Relaxed structures from a DFT study of Co substituting for Si at the coincidence interface of B20 CoSi(001) with O-terminated α-quartz SiO2(0001)

They can include metastable forms and reference structures, such as a clean host or a free molecule. Learned potentials proposed many of the starting structures, and made any amorphous part.

A slab (Co82O84Si115, net moment 25.3 μB), relaxed in r2SCAN with the first 53 atoms held:
281
Lattice="8.7644 0 0 -4.3822 17.5288 0 0 0 35.24" pbc="T T F"
Si 1.779 1.91 15.223
Si 1.935 6.838 15.227
Si 5.923 9.866 15.174
Si 1.665 12.05 15.224
Si -2.712 14.77 15.237
Si 5.79 0.029 15.268
Si 5.902 5.007 15.296
O 5.599 11.293 15.894
O 2.257 5.487 15.989
O 2.32 0.68 16.086
O -2.026 13.551 16.119
O 5.605 1.396 16.151
O 0.958 2.953 16.174
O -3.425 15.816 16.23
O 1.158 16.252 16.186
O 5.63 6.295 16.271
O 6.083 8.739 16.335
O 1.351 13.187 16.349
O 1.503 8 16.36
O 1.635 10.843 16.373
O 6.093 3.86 16.478
Si -2.283 12.115 17.011
Si 5.41 2.585 17.376
Si 5.689 7.503 17.513
Co 2.191 9.478 17.699
Si 1.246 11.928 17.727
Si 1.324 3.064 17.773
Si 1.353 16.142 17.834
Si -3.097 16.15 17.826
Co 2.169 0.791 17.932
Co 6.529 5.221 17.875
Co 2.159 5.287 17.875
Si 1.224 7.343 17.906
Co -2.199 9.685 18.043
Co 2.145 14.01 18.05
Co 6.538 0.801 18.093
Co -2.212 14.024 18.121
Si -0.047 0.686 18.599
Si -0.047 5.081 18.567
Si -0.059 9.455 18.641
Si 4.325 13.792 18.649
Co 3.506 2.916 18.703
Si 4.292 5.077 18.677
Si 4.324 9.534 18.676
Co -0.844 11.763 18.687
Si 4.316 0.619 18.761
Co 7.871 2.94 18.836
Co -0.959 7.318 18.767
Co 3.523 7.393 18.766
Si -0.055 13.936 18.759
Co 3.342 11.687 18.855
Co -0.933 16.084 18.909
Co 3.48 16.097 18.883
O 3.842 3.483 6.535
O -0.753 5.756 6.498
O 3.686 8.12 6.612
O -0.454 11.106 6.557
O -0.423 16.069 6.575
O 7.141 1.263 6.731
O 3.521 12.852 6.784
O 6.4 2.263 7.751
O 1.091 4.446 7.756
O 1.151 9.533 7.788
O 1.087 14.441 7.923
O 2.407 15.055 7.936
O 2.39 5.024 8.034
Si -0.182 5.531 7.99
Si 3.535 3.779 8.098
Si 3.532 8.795 8.072
O 2.458 10.095 8.08
Si -0.073 10.656 8.058
Si 3.469 13.758 8.115
Si -0.099 15.621 8.087
Si 7.653 1.361 8.266
O 4.855 14.473 8.536
O 0.304 1.996 8.612
O 0.431 6.816 8.746
O 4.87 9.462 8.673
O -1.311 9.951 8.81
O -1.332 14.916 8.85
O 2.897 2.531 8.916
O 4.763 4.416 8.929
O 7.42 4.908 8.928
O 0.471 11.816 9.037
O 0.452 16.806 9.041
O 3.003 7.639 9.076
O 7.364 0.179 9.313
O 2.987 12.822 9.345
Si 6.143 9.562 9.65
Si -2.712 14.597 9.607
Si 1.511 2.197 9.671
Si 6.118 4.525 9.794
Si 1.61 7.2 9.768
Si 1.659 12.228 10.035
Si 1.665 17.111 10.047
O 6.436 8.152 10.388
O -2.513 13.219 10.432
O 1.643 0.837 10.511
O 6.431 3.107 10.526
O 1.099 8.462 10.641
O 1.172 3.406 10.688
O -3.088 15.751 10.671
O 1.888 5.976 10.782
O 5.807 10.653 10.803
O 2.122 15.775 10.827
O 5.866 5.64 10.947
O 2.116 10.938 10.897
O 5.529 0.691 11.11
O 1.07 13.343 11.059
Si -2.838 12.087 11.518
Si -2.984 17.123 11.496
Si 1.473 4.673 11.625
Si 6.088 7.112 11.56
Si 1.507 9.648 11.631
Si 5.98 2.114 11.722
Si 1.544 14.668 11.844
O 4.738 7.594 12.316
O 4.553 12.431 12.309
O 0.132 10.046 12.375
O 4.408 17.28 12.363
O 4.733 2.748 12.515
O 0.107 4.931 12.457
O -1.694 17.085 12.467
O 2.7 4.421 12.64
O -1.656 12.005 12.64
O 0.271 15.274 12.615
O 7.236 1.893 12.722
O -1.479 7.046 12.665
O 2.623 9.182 12.695
O 2.718 14.289 12.893
Si 8.181 0.795 13.449
Si 3.841 8.4 13.371
Si -0.636 11.01 13.387
Si -0.65 16.326 13.415
Si 3.78 3.598 13.488
Si -0.535 6.005 13.469
Si 3.832 13.283 13.467
O 0.698 1.521 14.087
O 0.286 17.455 14.109
O 0.656 6.789 14.223
O 4.749 9.492 14.164
O 0.441 11.906 14.205
O 4.722 4.652 14.302
O 4.941 14.137 14.267
O -1.427 10.05 14.434
O 3.049 2.639 14.536
O 3.241 7.379 14.456
O 3.067 12.245 14.477
O -1.493 15.449 14.474
O 7.267 0.054 14.586
O 7.305 5.209 14.553
Co 1.256 2.037 20.027
Si 2.149 4.277 20.024
Si 6.485 4.251 20.017
Co 5.624 6.394 20.033
Si 2.131 8.648 20.04
Co 1.226 10.764 19.983
Co 5.627 2.052 20.084
Co 1.265 6.402 20.057
Si 6.491 8.626 20.074
Co 5.62 10.799 20.114
Si -2.291 12.978 20.085
Si 2.108 13.032 20.113
Co -3.166 15.173 20.131
Si -2.275 17.423 20.107
Si 2.134 17.413 20.126
Co 1.234 15.181 20.172
Si -0.911 10.812 20.846
Si 3.482 2.074 20.888
Si 7.879 2.071 20.902
Co 4.377 4.195 20.947
Si -0.883 6.446 20.865
Si 3.492 6.446 20.88
Si 3.48 10.817 20.911
Si 3.487 15.21 20.947
Co 0.023 4.189 20.97
Co 0.002 8.592 20.966
Co 4.392 8.579 20.981
Co 0.002 12.932 21.019
Co 4.364 12.954 21.03
Si -0.911 15.217 20.968
Co 0.015 17.356 21.041
Co 4.38 17.356 21.032
Co 2.181 5.111 22.225
Co 6.571 5.117 22.189
Co -2.212 9.519 22.241
Co 2.191 9.513 22.239
Co -2.203 13.865 22.246
Co 2.166 0.759 22.253
Co 6.575 0.762 22.269
Si 1.312 2.883 22.306
Si 5.673 2.894 22.292
Si 5.694 7.245 22.283
Si 1.314 7.253 22.264
Si 1.31 11.623 22.298
Si 5.691 11.64 22.32
Co 2.195 13.883 22.276
Si -3.087 16.026 22.348
Si 1.301 16.035 22.372
Si -0.068 5.082 23.091
Si 4.315 5.068 23.096
Co -0.939 7.309 23.136
Co 3.455 7.295 23.139
Si 4.325 9.445 23.124
Si -0.082 9.454 23.099
Si -0.062 13.855 23.133
Si -0.068 0.697 23.164
Si 4.275 0.692 23.172
Co 3.442 2.93 23.174
Co 7.796 2.952 23.157
Co -0.947 11.701 23.186
Co 3.427 11.707 23.188
Si 4.327 13.837 23.171
Co -0.963 16.102 23.186
Co 3.428 16.078 23.201
Co 5.604 2.011 24.414
Co 1.252 6.378 24.408
Co 5.645 6.372 24.419
Si 2.152 8.612 24.433
Co 1.255 10.745 24.416
Co 5.645 10.76 24.449
Co 1.243 2.017 24.462
Si 2.125 4.236 24.506
Si 6.514 4.261 24.527
Si 6.527 8.617 24.511
Co 1.299 15.135 24.475
Co -3.147 15.153 24.484
Si -2.244 13.006 24.584
Si 2.144 12.975 24.607
Si -2.285 17.374 24.616
Si 2.105 17.385 24.599
Si -0.92 15.147 25.213
Si 3.472 2.068 25.346
Si 7.88 2.106 25.299
Co -0.005 4.246 25.346
Co 4.376 4.22 25.342
Si 3.533 6.433 25.31
Si -0.871 6.464 25.318
Co 4.403 8.547 25.349
Co -0.003 8.61 25.305
Co -0.032 13.011 25.309
Si 3.517 10.832 25.352
Si -0.809 10.871 25.44
Co 4.405 12.934 25.405
Si 3.533 15.118 25.404
Co 4.311 17.383 25.36
Co -0.03 17.344 25.457
Co 2.253 9.434 26.511
Co 6.479 0.997 26.633
Co 2.177 5.17 26.606
Co 6.561 5.2 26.62
Si 1.308 7.306 26.592
Co -2.205 9.518 26.612
Co 2.142 0.785 26.709
Co 2.163 13.681 26.823
Co -2.19 13.914 26.782
Co 2.217 16.277 26.789
Si 1.251 2.953 26.891
Si 5.68 7.298 26.927
Co 1.135 11.413 26.925
Si 5.739 11.624 26.941
Si 5.626 3.073 27.005
Co 0.235 15.143 27.107
Co -3.91 16.017 27.323
Si -0.125 0.831 27.438
Co 7.834 2.994 27.447
Si -1.624 16.273 27.387
Si 4.367 0.887 27.503
Co 3.432 3.013 27.473
Si 4.327 5.153 27.526
Co 3.445 7.294 27.516
Co -0.817 7.355 27.53
Si 4.349 9.422 27.543
Si -0.145 9.563 27.528
Co 3.497 11.581 27.501
Si -0.111 5.064 27.605
Si -0.258 13.014 27.605
Si 4.436 13.65 27.646
Co 1.634 8.576 28.629
Si 2.844 15.17 28.609
Si 1.53 6.283 28.77
